Relaxed point defects in TiCdO3 (R-3)

Each is one defect in a periodic cell, named by the atoms that it adds and removes. Nearby atoms may have rearranged, and its site needn't be the most stable one. Unless it was free, the lattice is the bulk crystal's, which may come from another functional.

N in place of one O atom (Cd16NO47Ti16, charge +1), loosely relaxed in r2SCAN+rVV10:
80
Lattice="-5.2365 -9.0699 0 -10.473 0 0 -5.2365 -3.0233 -9.8599" pbc="T T T"
Cd -13.038 -4.533 -9.466
Cd -15.667 -8.988 -9.386
Cd -10.549 -8.994 -9.428
Cd -7.874 -4.57 -9.419
O -12.077 -2.703 -8.589
O -6.964 -2.744 -8.569
O -14.682 -10.74 -8.484
O -9.488 -10.674 -8.527
O -17.684 -9.117 -8.505
O -12.573 -9.069 -8.507
O -9.467 -7.27 -8.527
O -14.741 -7.05 -8.515
O -12.01 -6.25 -8.506
O -6.729 -6.216 -8.462
O -9.881 -4.583 -8.521
O -14.438 -4.16 -7.761
Ti -7.85 -7.557 -7.637
Ti -13.095 -7.494 -7.606
Ti -10.495 -3.035 -7.64
Ti -5.374 -2.798 -7.632
Ti -18.303 -10.591 -7.255
Ti -13.201 -10.516 -7.185
Ti -10.458 -6.041 -7.18
Ti -15.739 -6.051 -7.037
N -14.042 -3.231 -6.681
O -5.995 -4.453 -6.385
O -16.714 -10.884 -6.287
O -11.432 -10.761 -6.328
O -8.457 -9.065 -6.323
O -13.749 -9.002 -6.289
O -16.759 -7.369 -6.251
O -11.547 -7.331 -6.311
O -8.814 -6.365 -6.294
O -11.012 -4.486 -6.295
O -8.929 -2.78 -6.302
O -14.088 -6.391 -6.193
Cd -10.457 -9.013 -5.372
Cd -7.941 -4.543 -5.382
Cd -15.747 -9.122 -5.344
Cd -13.021 -4.615 -5.326
Cd -5.235 -3.1 -4.558
Cd -7.843 -7.583 -4.463
Cd -10.482 -3.025 -4.469
Cd -13.123 -7.6 -4.447
O -12.031 -9.291 -3.585
O -9.86 -7.63 -3.573
O -12.144 -5.821 -3.553
O -6.913 -5.789 -3.566
O -9.437 -4.75 -3.559
O -12.486 -3.112 -3.553
O -7.252 -3.09 -3.589
O -9.52 -1.258 -3.551
O -4.279 -1.315 -3.62
O -6.808 -9.306 -3.539
O -15.134 -7.642 -3.544
O -4.198 -4.762 -3.548
Ti -10.485 -6.073 -2.698
Ti -5.26 -6.074 -2.699
Ti -7.85 -1.531 -2.729
Ti -2.646 -1.546 -2.718
Ti -15.721 -9.079 -2.192
Ti -10.48 -9.077 -2.245
Ti -13.122 -4.557 -2.219
Ti -7.862 -4.536 -2.242
O -8.827 -9.366 -1.396
O -11.061 -7.527 -1.371
O -5.874 -7.513 -1.357
O -14.184 -5.845 -1.355
O -11.463 -4.852 -1.352
O -6.218 -4.796 -1.368
O -8.46 -2.963 -1.369
O -3.214 -2.985 -1.354
O -6.296 -1.321 -1.396
O -14.06 -9.346 -1.335
O -8.935 -5.82 -1.349
O -11.519 -1.331 -1.318
Cd -7.903 -7.568 -0.491
Cd -13.091 -7.531 -0.486
Cd -10.49 -3.074 -0.528
Cd -5.236 -3.02 -0.489

N in place of one O atom (Cd16NO47Ti16, charge +3), loosely relaxed in r2SCAN+rVV10:
80
Lattice="-5.2365 -9.0699 0 -10.473 0 0 -5.2365 -3.0233 -9.8599" pbc="T T T"
Cd -13.084 -4.744 -9.647
Cd -7.934 -4.549 -9.453
Cd -15.625 -8.989 -9.394
Cd -10.56 -8.977 -9.423
O -6.941 -2.755 -8.579
O -17.652 -9.124 -8.5
O -12.59 -9.096 -8.502
O -9.432 -7.25 -8.535
O -14.731 -7.053 -8.507
O -11.979 -6.284 -8.506
O -9.929 -4.551 -8.508
O -14.727 -10.775 -8.443
O -9.487 -10.603 -8.371
O -6.714 -6.128 -8.449
O -12.383 -3.138 -8.189
O -14.422 -4.118 -7.988
Ti -13.068 -7.49 -7.598
Ti -7.828 -7.437 -7.637
Ti -5.437 -2.826 -7.632
Ti -10.411 -3.067 -7.473
Ti -13.203 -10.463 -7.187
Ti -18.315 -10.366 -7.242
Ti -10.455 -6.037 -7.175
N -13.426 -3.431 -7.222
Ti -15.668 -6.053 -7.045
O -5.8 -4.353 -6.354
O -16.732 -10.849 -6.31
O -11.426 -10.783 -6.322
O -13.75 -8.998 -6.27
O -8.451 -8.959 -6.264
O -16.721 -7.315 -6.261
O -11.527 -7.337 -6.314
O -8.759 -6.315 -6.326
O -8.905 -2.803 -6.286
O -14.038 -6.359 -6.21
O -10.92 -4.519 -6.191
Cd -7.849 -4.541 -5.395
Cd -15.777 -9.102 -5.333
Cd -10.485 -9.015 -5.341
Cd -13.008 -4.582 -5.326
Cd -13.143 -7.583 -4.428
Cd -7.873 -7.547 -4.426
Cd -5.301 -3.074 -4.377
Cd -10.457 -3.046 -4.38
O -12.05 -9.289 -3.595
O -6.909 -5.766 -3.586
O -9.445 -4.821 -3.571
O -4.185 -4.769 -3.588
O -12.507 -3.106 -3.589
O -7.335 -3.093 -3.627
O -4.284 -1.301 -3.638
O -9.556 -1.225 -3.58
O -6.83 -9.275 -3.533
O -9.89 -7.652 -3.526
O -15.158 -7.623 -3.547
O -12.158 -5.821 -3.546
Ti -7.891 -1.514 -2.78
Ti -10.509 -6.082 -2.684
Ti -5.262 -6.062 -2.697
Ti -2.651 -1.533 -2.734
Ti -7.899 -4.566 -2.254
Ti -15.743 -9.061 -2.196
Ti -10.516 -9.076 -2.215
Ti -13.12 -4.559 -2.233
O -8.577 -2.992 -1.459
O -8.852 -9.373 -1.393
O -14.062 -9.337 -1.361
O -6.247 -4.781 -1.379
O -3.2 -2.978 -1.372
O -6.316 -1.386 -1.442
O -11.12 -7.568 -1.298
O -5.858 -7.493 -1.332
O -14.21 -5.815 -1.35
O -8.949 -5.847 -1.341
O -11.483 -4.875 -1.341
O -11.544 -1.306 -1.329
Cd -7.901 -7.584 -0.518
Cd -13.167 -7.536 -0.49
Cd -10.571 -3.073 -0.533
Cd -5.206 -3.04 -0.505

N in place of one O atom (Cd16NO47Ti16, atomic moments summing to 0.7 μB), loosely relaxed in r2SCAN+rVV10:
80
Lattice="-5.2365 -9.0699 0 -10.473 0 0 -5.2365 -3.0233 -9.8599" pbc="T T T"
Cd -15.693 -9.058 -9.42
Cd -10.47 -9.062 -9.41
Cd -13.074 -4.543 -9.428
Cd -7.845 -4.525 -9.409
O -14.656 -10.777 -8.5
O -9.4 -10.78 -8.531
O -17.713 -9.101 -8.532
O -12.489 -9.112 -8.509
O -14.74 -7.282 -8.504
O -9.506 -7.289 -8.503
O -6.788 -6.251 -8.513
O -12.023 -6.247 -8.492
O -15.074 -4.577 -8.487
O -9.859 -4.588 -8.501
O -12.13 -2.777 -8.478
O -6.918 -2.733 -8.511
Ti -7.844 -7.542 -7.651
Ti -5.227 -3.006 -7.673
Ti -13.093 -7.556 -7.636
Ti -10.448 -3.022 -7.634
Ti -13.076 -10.576 -7.167
Ti -18.267 -10.536 -7.196
Ti -10.472 -6.042 -7.158
Ti -15.714 -6.036 -7.146
O -16.629 -10.821 -6.308
O -11.412 -10.826 -6.305
O -13.679 -9.003 -6.3
O -8.451 -9.035 -6.295
O -16.763 -7.36 -6.305
O -11.527 -7.343 -6.294
O -14.056 -6.3 -6.287
O -8.81 -6.33 -6.3
O -11.045 -4.477 -6.28
O -5.908 -4.496 -6.334
N -14.141 -2.861 -6.294
O -8.897 -2.806 -6.3
Cd -15.686 -9.056 -5.377
Cd -10.469 -9.054 -5.378
Cd -13.062 -4.54 -5.357
Cd -7.883 -4.544 -5.376
Cd -13.082 -7.554 -4.48
Cd -7.839 -7.565 -4.483
Cd -5.244 -3.052 -4.509
Cd -10.465 -3.013 -4.48
O -12.026 -9.276 -3.572
O -6.786 -9.28 -3.564
O -15.095 -7.613 -3.568
O -9.858 -7.614 -3.572
O -12.124 -5.779 -3.57
O -6.887 -5.79 -3.562
O -9.411 -4.739 -3.57
O -7.235 -3.083 -3.571
O -4.266 -1.269 -3.581
O -9.499 -1.247 -3.572
O -4.177 -4.737 -3.538
O -12.458 -3.078 -3.537
Ti -5.228 -6.053 -2.699
Ti -10.466 -6.046 -2.711
Ti -7.842 -1.518 -2.716
Ti -2.611 -1.516 -2.706
Ti -15.702 -9.069 -2.223
Ti -10.466 -9.067 -2.233
Ti -13.09 -4.53 -2.214
Ti -7.844 -4.537 -2.228
O -14.041 -9.34 -1.37
O -8.812 -9.332 -1.374
O -11.072 -7.507 -1.368
O -5.83 -7.507 -1.361
O -14.141 -5.842 -1.357
O -8.905 -5.843 -1.373
O -11.422 -4.805 -1.368
O -6.195 -4.801 -1.358
O -8.453 -2.97 -1.373
O -3.213 -2.966 -1.352
O -11.519 -1.301 -1.356
O -6.284 -1.306 -1.373
Cd -13.085 -7.563 -0.463
Cd -7.852 -7.555 -0.461
Cd -10.464 -3.023 -0.456
Cd -5.231 -3.022 -0.456

N in place of one O atom (Cd16NO47Ti16, charge +2, atomic moments summing to 0.7 μB), loosely relaxed in r2SCAN+rVV10:
80
Lattice="-5.2365 -9.0699 0 -10.473 0 0 -5.2365 -3.0233 -9.8599" pbc="T T T"
Cd -15.674 -9.058 -9.461
Cd -7.9 -4.588 -9.503
Cd -10.468 -9.055 -9.445
Cd -13.083 -4.49 -9.355
O -17.726 -9.045 -8.593
O -14.647 -10.756 -8.482
O -12.428 -9.149 -8.459
O -14.736 -7.337 -8.458
O -9.546 -7.296 -8.517
O -12.046 -6.243 -8.489
O -6.801 -6.232 -8.491
O -15.138 -4.644 -8.486
O -9.88 -4.594 -8.523
O -7.011 -2.801 -8.536
O -12.086 -2.669 -8.504
O -9.387 -10.981 -8.058
Ti -10.414 -3.049 -7.651
Ti -13.044 -7.58 -7.622
Ti -7.906 -7.46 -7.638
Ti -5.542 -3.288 -7.571
Ti -17.995 -10.331 -7.214
Ti -15.664 -6.169 -7.163
Ti -10.516 -6.023 -7.16
Ti -13.13 -10.562 -7.134
N -14.249 -2.537 -6.865
O -13.674 -9.008 -6.266
O -8.421 -8.961 -6.306
O -16.758 -7.384 -6.301
O -11.514 -7.36 -6.295
O -14.022 -6.304 -6.275
O -8.825 -6.274 -6.335
O -11.135 -4.452 -6.321
O -8.924 -2.85 -6.306
O -11.495 -10.946 -6.248
O -16.542 -10.774 -6.247
O -5.862 -4.566 -6.224
Cd -10.474 -9.119 -5.44
Cd -15.644 -9.005 -5.272
Cd -13.097 -4.555 -5.341
Cd -7.901 -4.549 -5.326
Cd -7.862 -7.565 -4.476
Cd -13.057 -7.577 -4.449
Cd -10.454 -3.002 -4.447
Cd -5.305 -3.039 -4.39
O -12.524 -3.086 -3.661
O -4.269 -1.259 -3.651
O -12.031 -9.313 -3.572
O -9.893 -7.617 -3.622
O -12.138 -5.792 -3.557
O -9.419 -4.733 -3.557
O -4.192 -4.746 -3.59
O -6.782 -9.251 -3.543
O -15.075 -7.615 -3.504
O -6.9 -5.807 -3.549
O -7.301 -3.087 -3.541
O -9.514 -1.238 -3.492
Ti -2.615 -1.51 -2.757
Ti -10.462 -6.062 -2.731
Ti -5.247 -6.042 -2.705
Ti -7.852 -1.518 -2.654
Ti -10.473 -9.069 -2.273
Ti -15.707 -9.069 -2.166
Ti -13.083 -4.538 -2.227
Ti -7.866 -4.527 -2.195
O -8.813 -9.346 -1.432
O -11.032 -7.503 -1.386
O -8.91 -5.854 -1.368
O -11.43 -4.78 -1.383
O -6.19 -4.791 -1.371
O -3.24 -2.964 -1.421
O -11.54 -1.328 -1.379
O -6.293 -1.277 -1.354
O -14.053 -9.326 -1.276
O -5.803 -7.494 -1.273
O -14.139 -5.829 -1.345
O -8.435 -2.972 -1.305
Cd -7.871 -7.58 -0.476
Cd -13.032 -7.541 -0.537
Cd -10.466 -3.024 -0.46
Cd -5.26 -3.009 -0.481

N in place of one O atom (Cd38NO113Ti38, charge -1), loosely relaxed in r2SCAN+rVV10:
190
Lattice="7.8547 10.5815 4.9299 13.0912 -1.5116 -4.9299 -5.2365 12.0932 -4.9299" pbc="T T T"
O 8.442 8.996 -8.503
O 6.17 10.872 -8.489
O 8.913 11.898 -8.523
Ti 7.91 10.585 -7.591
Ti 7.836 7.555 -7.162
Ti 5.223 12.087 -7.174
Ti 10.426 12.035 -7.118
O 9.864 4.586 -6.291
O 6.784 6.229 -6.307
O 12.032 6.253 -6.297
O 9.498 7.283 -6.295
O 2.003 9.121 -6.298
O 7.176 9.079 -6.325
O 4.151 10.792 -6.297
N 9.367 10.788 -6.255
O 1.644 11.836 -6.295
O 12.163 11.826 -6.298
O 6.846 11.857 -6.294
O 4.613 13.674 -6.309
O 9.872 13.69 -6.302
O 12.039 15.328 -6.298
O 9.504 16.389 -6.3
Cd 7.851 4.538 -5.381
Cd 13.081 4.538 -5.378
Cd -0.008 9.079 -5.375
Cd 5.209 9.081 -5.376
Cd 10.457 9.104 -5.415
Cd 2.617 13.609 -5.388
Cd 7.863 13.591 -5.389
Cd 13.079 13.601 -5.392
Cd 10.476 18.143 -5.383
Cd 13.08 1.513 -4.472
Cd 5.234 6.053 -4.489
Cd 10.463 6.067 -4.485
Cd -2.632 10.592 -4.466
Cd 2.605 10.592 -4.483
Cd 7.872 10.586 -4.506
Cd 13.076 10.584 -4.49
Cd 5.239 15.111 -4.495
Cd 10.462 15.109 -4.499
Cd 13.108 19.668 -4.453
O 8.872 -0.202 -3.576
O 11.058 1.476 -3.581
O 3.568 3.292 -3.564
O 8.797 3.296 -3.57
O 14.036 3.295 -3.574
O 6.281 4.335 -3.567
O 11.512 4.345 -3.567
O 3.22 6 -3.567
O 8.449 5.997 -3.564
O 13.681 6.003 -3.574
O 0.96 7.821 -3.57
O 6.187 7.818 -3.558
O 11.423 7.84 -3.578
O -1.571 8.867 -3.565
O 3.67 8.877 -3.566
O 14.139 8.871 -3.566
O 0.601 10.526 -3.567
O 5.863 10.528 -3.561
O 16.308 10.525 -3.564
O 14.044 12.35 -3.565
O -1.649 12.353 -3.571
O 3.586 12.356 -3.573
O 1.07 13.403 -3.575
O 6.292 13.406 -3.56
O 11.52 13.4 -3.557
O 13.681 15.048 -3.574
O -2.02 15.099 -3.6
O 3.227 15.069 -3.571
O 8.454 15.064 -3.561
O 6.189 16.889 -3.566
O 11.417 16.879 -3.571
O 16.668 16.873 -3.578
O 8.9 17.935 -3.57
O 14.132 17.907 -3.585
O 11.07 19.595 -3.57
O 8.899 8.862 -3.537
O 11.084 10.536 -3.525
O 8.807 12.37 -3.531
Ti 5.227 3.032 -2.703
Ti 10.458 3.029 -2.711
Ti 15.706 3.01 -2.717
Ti -2.629 7.559 -2.705
Ti 2.616 7.566 -2.706
Ti 7.848 7.561 -2.696
Ti 13.076 7.566 -2.712
Ti -0.004 12.111 -2.705
Ti 5.242 12.095 -2.712
Ti 10.466 12.098 -2.687
Ti 15.7 12.089 -2.704
Ti 2.62 16.631 -2.706
Ti 7.85 16.627 -2.707
Ti 13.081 16.616 -2.715
Ti 10.458 21.162 -2.711
Ti 5.227 0.006 -2.224
Ti 2.609 4.544 -2.222
Ti 7.844 4.542 -2.224
Ti 13.085 4.54 -2.228
Ti -0.002 9.076 -2.226
Ti 5.236 9.072 -2.223
Ti 10.461 9.077 -2.222
Ti 15.702 9.068 -2.222
Ti 2.625 13.607 -2.229
Ti 7.853 13.609 -2.213
Ti 13.081 13.601 -2.225
Ti 18.318 13.604 -2.222
Ti -0.005 18.146 -2.223
Ti 5.234 18.145 -2.221
Ti 10.465 18.137 -2.231
O 4.624 1.574 -1.367
O 1.556 3.237 -1.368
O 6.789 3.235 -1.363
O 12.031 3.23 -1.372
O -0.969 4.277 -1.362
O 4.27 4.286 -1.368
O 9.502 4.284 -1.364
O 2.008 6.11 -1.364
O 7.241 6.102 -1.354
O 12.476 6.109 -1.369
O 17.731 6.109 -1.354
O 4.176 7.769 -1.363
O 14.646 7.763 -1.367
O 1.659 8.808 -1.362
O 6.886 8.811 -1.352
O 12.123 8.806 -1.359
O 17.359 8.809 -1.361
O -0.585 10.632 -1.359
O 4.63 10.64 -1.368
O 15.094 10.634 -1.364
O 1.583 12.301 -1.369
O 6.793 12.303 -1.356
O 17.267 12.292 -1.364
O 4.282 13.349 -1.366
O 14.745 13.344 -1.364
O 2.015 15.174 -1.368
O 7.245 15.182 -1.357
O 12.479 15.166 -1.364
O 4.181 16.837 -1.362
O 9.409 16.836 -1.364
O 1.659 17.882 -1.366
O 6.892 17.887 -1.363
O 12.121 17.874 -1.371
O 4.63 19.711 -1.36
O 6.791 21.376 -1.359
O 9.413 7.763 -1.349
O 9.858 10.638 -1.344
O 12.031 12.306 -1.346
O 9.505 13.352 -1.336
Cd 2.617 1.527 -0.428
Cd 10.469 6.047 -0.447
Cd 5.227 6.053 -0.441
Cd 2.614 10.582 -0.449
Cd 7.845 10.584 -0.441
Cd 13.08 10.58 -0.449
Cd 18.325 10.575 -0.439
Cd 5.232 15.12 -0.446
Cd 10.469 15.127 -0.445
Cd 2.613 19.653 -0.447
Cd 13.083 7.556 0.444
Cd 5.228 12.096 0.45
Cd 15.698 12.103 0.447
Cd 2.605 16.623 0.447
Cd 5.232 3.026 0.46
Cd 2.609 7.56 0.456
Cd 7.852 7.561 0.455
Cd 10.465 12.099 0.462
Cd 7.845 16.635 0.452
O 6.2 4.803 1.363
O 8.91 5.848 1.367
O 3.675 5.862 1.37
O 5.84 7.513 1.367
O 11.072 7.508 1.369
O 3.574 9.333 1.364
O 8.811 9.334 1.37
O 14.031 9.329 1.363
O 6.284 10.382 1.369
O 11.519 10.38 1.366
O 8.45 12.045 1.367
O 13.682 12.046 1.362
O 6.189 13.867 1.365
O 3.664 14.907 1.365
O 8.901 14.92 1.366
O 5.834 16.57 1.366
Ti 5.233 9.074 2.234
Ti 10.469 9.075 2.233
Ti 7.848 13.611 2.23
Ti 7.852 10.589 2.711
O 6.798 9.282 3.567
O 9.512 10.333 3.567
O 7.246 12.154 3.564
